Relaxed structures from a DFT study of Al(C2H5)3I adsorbed on Al-terminated θ-CuAl2(001)

They can include metastable forms and reference structures, such as a clean host or a free molecule. Learned potentials proposed many of the starting structures, and made any amorphous part.

A slab (Al65C6Cu24H15I), relaxed in rev-vdW-DF2 with the first 48 atoms held:
111
Lattice="12.0884 0 0 0 12.0884 0 0 0 27.5" pbc="T T F"
Al 3.979 0.957 6
Al 10.023 0.957 6
Al 0.957 2.065 6
Al 7.001 2.065 6
Al 5.088 3.979 6
Al 11.132 3.979 6
Al 2.065 5.088 6
Al 8.11 5.088 6
Al 3.979 7.001 6
Al 10.023 7.001 6
Al 0.957 8.11 6
Al 7.001 8.11 6
Al 5.088 10.023 6
Al 11.132 10.023 6
Al 2.065 11.132 6
Al 8.11 11.132 6
Cu 0 0 7.218
Cu 6.044 0 7.218
Cu 3.022 3.022 7.218
Cu 9.066 3.022 7.218
Cu 0 6.044 7.218
Cu 6.044 6.044 7.218
Cu 3.022 9.066 7.218
Cu 9.066 9.066 7.218
Al 2.065 0.957 8.435
Al 8.11 0.957 8.435
Al 5.088 2.065 8.435
Al 11.132 2.065 8.435
Al 0.957 3.979 8.435
Al 7.001 3.979 8.435
Al 3.979 5.088 8.435
Al 10.023 5.088 8.435
Al 2.065 7.001 8.435
Al 8.11 7.001 8.435
Al 5.088 8.11 8.435
Al 11.132 8.11 8.435
Al 0.957 10.023 8.435
Al 7.001 10.023 8.435
Al 3.979 11.132 8.435
Al 10.023 11.132 8.435
Cu 0 0 9.653
Cu 6.044 0 9.653
Cu 3.022 3.022 9.653
Cu 9.066 3.022 9.653
Cu 0 6.044 9.653
Cu 6.044 6.044 9.653
Cu 3.022 9.066 9.653
Cu 9.066 9.066 9.653
Al 3.967 0.94 10.807
Al 10.014 0.944 10.822
Al 0.95 2.085 10.816
Al 6.987 2.078 10.81
Al 5.089 3.974 10.832
Al 11.145 3.972 10.813
Al 2.077 5.12 10.777
Al 8.107 5.092 10.816
Al 3.964 7.004 10.815
Al 9.998 6.984 10.801
Al 6.976 8.119 10.803
Al 5.091 10.003 10.81
Al 11.159 9.999 10.795
Al 2.078 11.131 10.817
Al 8.119 11.139 10.818
Al 0.97 8.096 10.856
Cu 0.006 0.017 12.125
Cu 3.029 3.026 12.119
Cu 9.074 3.015 12.127
Cu 6.009 6.034 12.136
Cu 12.072 6.059 12.116
Cu 9.05 9.063 12.115
Cu 6.044 12.08 12.12
Cu 3.01 9.024 12.166
Al 3.808 5.218 13.016
Al 2.121 0.92 13.091
Al 8.15 0.91 13.094
Al 5.117 2.081 13.1
Al 11.207 2.143 13.084
Al 6.974 3.935 13.102
Al 0.97 4.012 13.114
Al 9.978 5.123 13.094
Al 8.108 6.972 13.094
Al 11.132 8.157 13.074
Al 0.908 10.01 13.091
Al 6.934 9.959 13.067
Al 3.962 11.13 13.107
Al 10.011 11.143 13.1
Al 5.098 8.093 13.182
Al 1.914 7.049 13.365
H 4.269 7.635 15.035
H 4.364 4.51 15.318
H 5.892 7.26 15.734
H 1.939 3.917 15.929
H 5.525 9.802 15.856
C 4.897 7.683 15.968
H 3.024 2.518 16.083
I 1.299 7.211 16.053
C 4.012 4.475 16.376
C 2.812 3.528 16.482
C 4.976 9.103 16.517
H 3.97 9.524 16.678
H 4.877 4.038 16.916
Al 3.822 6.347 17.042
H 2.487 3.404 17.527
H 5.491 9.111 17.489
C 3.611 6.704 18.977
H 3.298 7.754 19.12
H 1.633 5.81 19.309
H 4.619 6.642 19.431
H 2.979 4.713 19.65
C 2.653 5.762 19.723
H 2.577 6.001 20.797

A slab (Al65C6Cu24H15I), relaxed in rev-vdW-DF2 with the first 48 atoms held:
111
Lattice="12.0884 0 0 0 12.0884 0 0 0 27.5" pbc="T T F"
Al 3.979 0.957 6
Al 10.023 0.957 6
Al 0.957 2.065 6
Al 7.001 2.065 6
Al 5.088 3.979 6
Al 11.132 3.979 6
Al 2.065 5.088 6
Al 8.11 5.088 6
Al 3.979 7.001 6
Al 10.023 7.001 6
Al 0.957 8.11 6
Al 7.001 8.11 6
Al 5.088 10.023 6
Al 11.132 10.023 6
Al 2.065 11.132 6
Al 8.11 11.132 6
Cu 0 0 7.218
Cu 6.044 0 7.218
Cu 3.022 3.022 7.218
Cu 9.066 3.022 7.218
Cu 0 6.044 7.218
Cu 6.044 6.044 7.218
Cu 3.022 9.066 7.218
Cu 9.066 9.066 7.218
Al 2.065 0.957 8.435
Al 8.11 0.957 8.435
Al 5.088 2.065 8.435
Al 11.132 2.065 8.435
Al 0.957 3.979 8.435
Al 7.001 3.979 8.435
Al 3.979 5.088 8.435
Al 10.023 5.088 8.435
Al 2.065 7.001 8.435
Al 8.11 7.001 8.435
Al 5.088 8.11 8.435
Al 11.132 8.11 8.435
Al 0.957 10.023 8.435
Al 7.001 10.023 8.435
Al 3.979 11.132 8.435
Al 10.023 11.132 8.435
Cu 0 0 9.653
Cu 6.044 0 9.653
Cu 3.022 3.022 9.653
Cu 9.066 3.022 9.653
Cu 0 6.044 9.653
Cu 6.044 6.044 9.653
Cu 3.022 9.066 9.653
Cu 9.066 9.066 9.653
Al 3.975 0.953 10.823
Al 10.003 0.962 10.806
Al 0.937 2.078 10.81
Al 7.012 2.07 10.835
Al 5.124 3.963 10.779
Al 11.128 3.968 10.82
Al 2.085 5.097 10.815
Al 3.976 6.988 10.815
Al 10 6.979 10.792
Al 0.942 8.122 10.818
Al 6.983 8.133 10.797
Al 5.093 10.025 10.815
Al 11.137 10.018 10.823
Al 2.079 11.145 10.812
Al 8.122 11.165 10.799
Al 8.099 5.077 10.857
Cu 6.053 0.035 12.143
Cu 12.086 -0.001 12.121
Cu 3.013 3.022 12.116
Cu 0.018 6.042 12.122
Cu 6.064 6.052 12.119
Cu 3.018 9.063 12.126
Cu 9.064 9.098 12.113
Cu 9.025 3.039 12.172
Al 5.18 2.227 13.011
Al 9.928 11.25 13.037
Al 2.093 0.924 13.097
Al 11.128 2.075 13.113
Al 0.908 3.926 13.089
Al 4.006 5.082 13.112
Al 10.012 5.149 13.091
Al 2.138 6.936 13.084
Al 8.159 7.013 13.071
Al 5.117 8.14 13.1
Al 11.132 8.115 13.106
Al 0.904 9.972 13.09
Al 6.958 10.008 13.074
Al 3.95 11.16 13.104
Al 8.062 1.015 13.288
Al 7.036 4.097 13.342
H 6.874 1.412 15.086
H 8.08 11.063 15.437
H 8.686 1.568 15.456
C 7.711 1.147 15.768
I 7.253 4.804 16.024
H 4.605 1.071 16.098
H 4.365 2.829 16.065
C 7.741 11.778 16.218
H 6.742 11.448 16.543
C 4.356 1.945 16.727
H 3.312 1.805 17.057
H 8.428 11.644 17.07
H 10.204 3.393 17.172
H 10.331 1.632 17.325
Al 7.233 2.344 17.354
C 5.34 2.107 17.895
C 10.138 2.559 17.891
H 5.031 2.955 18.53
H 5.285 1.219 18.552
C 8.77 2.522 18.591
H 10.975 2.678 18.599
H 8.64 3.428 19.21
H 8.74 1.679 19.307

A slab (Al65C6Cu24H15I), relaxed in rev-vdW-DF2 with the first 48 atoms held:
111
Lattice="12.0884 0 0 0 12.0884 0 0 0 27.5" pbc="T T F"
Al 3.979 0.957 6
Al 10.023 0.957 6
Al 0.957 2.065 6
Al 7.001 2.065 6
Al 5.088 3.979 6
Al 11.132 3.979 6
Al 2.065 5.088 6
Al 8.11 5.088 6
Al 3.979 7.001 6
Al 10.023 7.001 6
Al 0.957 8.11 6
Al 7.001 8.11 6
Al 5.088 10.023 6
Al 11.132 10.023 6
Al 2.065 11.132 6
Al 8.11 11.132 6
Cu 0 0 7.218
Cu 6.044 0 7.218
Cu 3.022 3.022 7.218
Cu 9.066 3.022 7.218
Cu 0 6.044 7.218
Cu 6.044 6.044 7.218
Cu 3.022 9.066 7.218
Cu 9.066 9.066 7.218
Al 2.065 0.957 8.435
Al 8.11 0.957 8.435
Al 5.088 2.065 8.435
Al 11.132 2.065 8.435
Al 0.957 3.979 8.435
Al 7.001 3.979 8.435
Al 3.979 5.088 8.435
Al 10.023 5.088 8.435
Al 2.065 7.001 8.435
Al 8.11 7.001 8.435
Al 5.088 8.11 8.435
Al 11.132 8.11 8.435
Al 0.957 10.023 8.435
Al 7.001 10.023 8.435
Al 3.979 11.132 8.435
Al 10.023 11.132 8.435
Cu 0 0 9.653
Cu 6.044 0 9.653
Cu 3.022 3.022 9.653
Cu 9.066 3.022 9.653
Cu 0 6.044 9.653
Cu 6.044 6.044 9.653
Cu 3.022 9.066 9.653
Cu 9.066 9.066 9.653
Al 9.992 0.942 10.805
Al 0.934 2.083 10.798
Al 6.987 2.061 10.823
Al 5.099 3.946 10.776
Al 11.13 3.973 10.814
Al 2.077 5.09 10.815
Al 8.113 5.09 10.827
Al 3.969 6.979 10.815
Al 10.009 6.986 10.813
Al 0.947 8.12 10.822
Al 6.99 8.127 10.81
Al 5.099 10.022 10.817
Al 11.139 10.014 10.819
Al 8.109 11.146 10.81
Al 2.089 11.155 10.793
Al 3.99 0.969 10.86
Cu 12.063 0.003 12.113
Cu 3.014 3.002 12.119
Cu 9.031 3.016 12.137
Cu 0.004 6.047 12.128
Cu 6.046 6.048 12.116
Cu 3.025 9.045 12.124
Cu 9.066 9.067 12.122
Cu 6.022 0.035 12.162
Al 6.835 3.872 13.014
Al 2.055 0.912 13.076
Al 11.141 2.103 13.082
Al 0.922 3.945 13.1
Al 3.995 5.051 13.117
Al 9.995 5.114 13.105
Al 2.139 6.918 13.084
Al 8.142 6.971 13.1
Al 5.141 8.152 13.091
Al 11.179 8.16 13.091
Al 0.948 10.02 13.104
Al 6.988 10.026 13.115
Al 3.916 11.142 13.088
Al 9.947 11.191 13.07
Al 8.09 0.951 13.198
Al 4.966 2.018 13.352
H 7.783 2.046 14.975
H 7.22 4.633 15.462
H 10.152 1.094 15.632
H 7.656 0.51 15.934
C 8.008 1.556 15.96
I 4.353 1.72 16.021
H 4.763 5.048 16.038
C 9.489 1.669 16.312
H 9.833 2.716 16.292
H 5.746 6.506 16.299
C 6.857 4.606 16.516
C 5.593 5.465 16.636
Al 6.771 2.696 17.087
H 7.68 5.08 17.089
H 9.678 1.282 17.326
H 5.234 5.511 17.677
H 5.656 0.208 18.766
H 7.421 0.153 18.861
C 6.59 2.182 18.991
C 6.53 0.669 19.254
H 5.704 2.678 19.426
H 7.454 2.619 19.529
H 6.465 0.427 20.327

A slab (Al65C6Cu24H15I), relaxed in rev-vdW-DF2 with the first 48 atoms held:
111
Lattice="12.0884 0 0 0 12.0884 0 0 0 27.5" pbc="T T F"
Al 3.979 0.957 6
Al 10.023 0.957 6
Al 0.957 2.065 6
Al 7.001 2.065 6
Al 5.088 3.979 6
Al 11.132 3.979 6
Al 2.065 5.088 6
Al 8.11 5.088 6
Al 3.979 7.001 6
Al 10.023 7.001 6
Al 0.957 8.11 6
Al 7.001 8.11 6
Al 5.088 10.023 6
Al 11.132 10.023 6
Al 2.065 11.132 6
Al 8.11 11.132 6
Cu 0 0 7.218
Cu 6.044 0 7.218
Cu 3.022 3.022 7.218
Cu 9.066 3.022 7.218
Cu 0 6.044 7.218
Cu 6.044 6.044 7.218
Cu 3.022 9.066 7.218
Cu 9.066 9.066 7.218
Al 2.065 0.957 8.435
Al 8.11 0.957 8.435
Al 5.088 2.065 8.435
Al 11.132 2.065 8.435
Al 0.957 3.979 8.435
Al 7.001 3.979 8.435
Al 3.979 5.088 8.435
Al 10.023 5.088 8.435
Al 2.065 7.001 8.435
Al 8.11 7.001 8.435
Al 5.088 8.11 8.435
Al 11.132 8.11 8.435
Al 0.957 10.023 8.435
Al 7.001 10.023 8.435
Al 3.979 11.132 8.435
Al 10.023 11.132 8.435
Cu 0 0 9.653
Cu 6.044 0 9.653
Cu 3.022 3.022 9.653
Cu 9.066 3.022 9.653
Cu 0 6.044 9.653
Cu 6.044 6.044 9.653
Cu 3.022 9.066 9.653
Cu 9.066 9.066 9.653
Al 3.951 0.932 10.79
Al 10.024 0.945 10.815
Al 0.937 2.072 10.809
Al 6.992 2.071 10.82
Al 5.097 3.965 10.818
Al 11.141 3.967 10.804
Al 2.07 5.106 10.82
Al 8.124 5.097 10.815
Al 3.964 6.997 10.818
Al 10.023 6.991 10.832
Al 0.953 8.132 10.79
Al 6.998 8.117 10.815
Al 5.106 10.009 10.806
Al 11.156 10.011 10.796
Al 8.134 11.146 10.801
Al 2.053 11.118 10.859
Cu 3.013 3.042 12.12
Cu 9.064 3.013 12.128
Cu 6.04 6.04 12.127
Cu 12.087 6.05 12.125
Cu 9.091 9.047 12.121
Cu 3.023 9.088 12.133
Cu 6.061 12.085 12.116
Cu 0.011 12.056 12.154
Al 11.29 8.241 13.024
Al 2.117 0.947 13.075
Al 8.17 0.897 13.08
Al 5.084 2.066 13.104
Al 11.129 2.057 13.139
Al 0.884 3.925 13.076
Al 6.946 3.925 13.09
Al 10.005 5.096 13.11
Al 3.917 5.154 13.088
Al 2.066 7.022 13.12
Al 8.148 6.95 13.097
Al 5.13 8.15 13.095
Al 7.004 9.994 13.097
Al 10.002 11.114 13.113
Al 3.978 11.185 13.08
Al 1.076 10.098 13.38
H 10.539 10.502 15.09
H 11.51 1.049 15.2
H 9.219 8.445 15.804
H 0.645 3.133 16.024
I 1.682 10.342 16.061
C 10.093 10.448 16.124
H 9.122 10.975 16.059
C 11.532 1.297 16.292
H 1.597 1.679 16.402
H 10.582 1.83 16.492
H 10.859 8.436 16.499
C 9.899 8.98 16.493
C 0.642 2.192 16.608
Al 11.419 11.566 17.126
H 9.471 8.888 17.504
H 0.654 2.476 17.672
C 11.688 11.264 19.063
H 11.725 10.172 19.235
H 1.761 11.612 19.243
H 0.776 0.944 19.621
H 10.764 11.601 19.571
C 0.819 11.936 19.714
H 0.901 11.706 20.789

A slab (Al65C6Cu24H15I), relaxed in rev-vdW-DF2 with the first 48 atoms held:
111
Lattice="12.0884 0 0 0 12.0884 0 0 0 27.5" pbc="T T F"
Al 3.979 0.957 6
Al 10.023 0.957 6
Al 0.957 2.065 6
Al 7.001 2.065 6
Al 5.088 3.979 6
Al 11.132 3.979 6
Al 2.065 5.088 6
Al 8.11 5.088 6
Al 3.979 7.001 6
Al 10.023 7.001 6
Al 0.957 8.11 6
Al 7.001 8.11 6
Al 5.088 10.023 6
Al 11.132 10.023 6
Al 2.065 11.132 6
Al 8.11 11.132 6
Cu 0 0 7.218
Cu 6.044 0 7.218
Cu 3.022 3.022 7.218
Cu 9.066 3.022 7.218
Cu 0 6.044 7.218
Cu 6.044 6.044 7.218
Cu 3.022 9.066 7.218
Cu 9.066 9.066 7.218
Al 2.065 0.957 8.435
Al 8.11 0.957 8.435
Al 5.088 2.065 8.435
Al 11.132 2.065 8.435
Al 0.957 3.979 8.435
Al 7.001 3.979 8.435
Al 3.979 5.088 8.435
Al 10.023 5.088 8.435
Al 2.065 7.001 8.435
Al 8.11 7.001 8.435
Al 5.088 8.11 8.435
Al 11.132 8.11 8.435
Al 0.957 10.023 8.435
Al 7.001 10.023 8.435
Al 3.979 11.132 8.435
Al 10.023 11.132 8.435
Cu 0 0 9.653
Cu 6.044 0 9.653
Cu 3.022 3.022 9.653
Cu 9.066 3.022 9.653
Cu 0 6.044 9.653
Cu 6.044 6.044 9.653
Cu 3.022 9.066 9.653
Cu 9.066 9.066 9.653
Al 3.974 0.948 10.821
Al 10.016 0.956 10.816
Al 0.947 2.081 10.814
Al 6.987 2.091 10.801
Al 5.101 3.98 10.815
Al 11.139 3.98 10.832
Al 2.078 5.098 10.804
Al 8.118 5.11 10.8
Al 3.973 6.983 10.811
Al 9.998 6.996 10.789
Al 0.938 8.115 10.818
Al 5.112 9.997 10.79
Al 11.136 10.009 10.817
Al 2.079 11.142 10.817
Al 8.125 11.153 10.805
Al 7.015 8.099 10.857
Cu 6.047 0.018 12.116
Cu 3.031 3.02 12.127
Cu 9.082 3.048 12.124
Cu 12.081 6.044 12.124
Cu 3.004 9.058 12.12
Cu 9.047 9.072 12.128
Cu 0.005 12.085 12.127
Cu 6.077 6.058 12.159
Al 9.891 5.246 13.024
Al 2.12 0.902 13.089
Al 8.137 0.96 13.098
Al 5.149 2.131 13.078
Al 11.183 2.105 13.097
Al 0.948 3.962 13.109
Al 7.021 3.963 13.13
Al 3.98 5.092 13.128
Al 2.112 6.935 13.078
Al 11.112 8.114 13.117
Al 5.102 8.168 13.073
Al 0.893 9.964 13.088
Al 6.953 10.027 13.082
Al 3.979 11.128 13.104
Al 9.984 11.176 13.095
Al 8.043 7.129 13.372
H 7.58 4.592 15.085
H 4.923 5.465 15.269
H 9.586 3.153 15.762
H 7.056 3.179 16.043
H 2.984 6.937 16.019
I 7.874 7.787 16.047
C 7.631 4.121 16.109
H 4.518 7.822 16.189
C 4.748 5.65 16.359
C 9.092 3.854 16.46
H 9.681 4.787 16.463
C 3.956 6.943 16.55
H 4.154 4.782 16.706
Al 6.585 5.49 17.137
H 9.175 3.418 17.468
H 3.736 7.124 17.614
C 6.945 5.754 19.065
H 8.039 5.79 19.212
H 6.6 7.916 19.244
H 6.617 4.832 19.584
H 5.189 6.933 19.655
C 6.287 6.976 19.726
H 6.538 7.063 20.795
